Relaxed structures from a DFT study of these cases:
- bulk polar (Pca21) ZrO2; stress-free
- bulk bcc Mo; stress-free
- a shorted capacitor of polar (Pca21) ZrO2 (111) between Mo(111) electrodes; 6 cation planes thick, bcc Mo strained to fit the film, abrupt single-domain model

They can include metastable forms, forms that only their symmetry keeps from distorting, and reference structures, such as a clean host or a free molecule. Many lattices were held, and may come from another functional. Learned potentials proposed many of the starting structures, and made any amorphous part.

A periodic stack of film and electrode (27 Mo, 48 O and 24 Zr atoms), relaxed in r2SCAN+rVV10 with its third lattice vector free:
99
Lattice="-3.5037 6.2559 0 -7.3049 0 0 -2.0072 2.6545 27.5165" pbc="T T T"
Zr -7.484 6.245 0.051
Zr -8.904 3.199 0.155
O -3.401 1.946 0.507
O -7.008 3.058 0.946
O -9.103 5.301 0.956
O -0.678 0.433 1.658
O -4.591 3.734 1.97
O -6.877 6.211 2.142
O -1.85 3.179 2.307
O -5.513 1.149 2.744
Zr -3.538 2.012 2.81
Zr -7.312 2.076 2.912
Zr -8.713 5.245 3.024
Zr -5.187 5.334 3.103
O -6.969 4.08 3.527
O -1.729 1.174 3.844
O -3.228 5.105 3.904
O -4.117 2.517 4.672
O -8.105 5.845 4.97
O -6.863 2.084 5.09
O -5.365 5.313 5.243
O -9.016 3.275 5.708
Zr -7.046 4.122 5.781
Zr -3.52 4.203 5.881
Zr -1.41 1.134 5.96
Zr -5.185 1.205 6.07
O -10.489 6.213 6.479
O -5.24 3.311 6.804
O -3.216 0.974 6.872
O -7.629 4.646 7.649
O -8.095 1.73 7.913
O -3.059 4.212 8.042
O -5.363 1.184 8.204
O -5.214 5.409 8.647
Zr -10.558 6.251 8.732
Zr -7.023 6.328 8.85
Zr -4.91 3.267 8.917
Zr -8.687 3.34 9.032
O -3.176 2.086 9.441
O -6.716 3.11 9.839
O -8.758 5.44 9.778
O -11.158 6.794 10.599
O -4.266 3.903 10.82
O -6.552 6.316 11.004
O -8.852 3.326 11.175
O -5.215 1.278 11.554
Zr -3.255 2.13 11.677
Zr -7.027 2.185 11.782
Zr -8.409 5.412 11.888
Zr -4.849 5.455 12.004
O -6.639 4.208 12.433
O -1.482 1.333 12.743
O -10.202 5.303 12.798
O -3.993 2.81 13.407
O -7.675 6.131 13.799
O -6.585 2.092 13.951
O -5.01 5.506 14.192
O -8.627 3.565 14.471
Zr -6.775 4.297 14.572
Zr -3.252 4.172 14.786
Zr -4.473 7.47 14.794
Zr -8.376 7.59 15.017
O -10.046 6.189 15.379
O -2.866 1.885 15.482
O -5.152 3.422 15.609
Mo -9.697 5.952 17.381
Mo -2.485 1.813 17.459
Mo -5.906 3.789 17.487
Mo -7.214 5.918 18.192
Mo -7.317 1.779 18.265
Mo -3.541 3.898 18.385
Mo -8.442 3.889 19.21
Mo -4.784 5.976 19.217
Mo -8.361 8.01 19.236
Mo -6.035 3.866 20.273
Mo -9.618 5.969 20.269
Mo -5.931 8.028 20.28
Mo -3.604 3.863 21.223
Mo -7.193 5.953 21.191
Mo -10.802 8.05 21.211
Mo -8.472 3.854 22.202
Mo -4.754 5.947 22.175
Mo -8.357 8.051 22.222
Mo -9.681 5.949 23.134
Mo -5.995 3.844 23.23
Mo -5.923 8.089 23.202
Mo -7.216 5.941 24.044
Mo -10.772 8.048 24.189
Mo -3.589 3.878 24.262
Mo -4.939 6.055 24.914
Mo -8.428 4.021 25.009
Mo -8.347 7.877 25.053
O -10.111 7.355 26.238
O -2.975 4.26 26.397
O -5.364 6.775 26.826
O -7.692 3.822 27
O -7.643 7.938 27.157
Zr -5.634 8.776 27.313
Zr -7.172 5.798 27.511
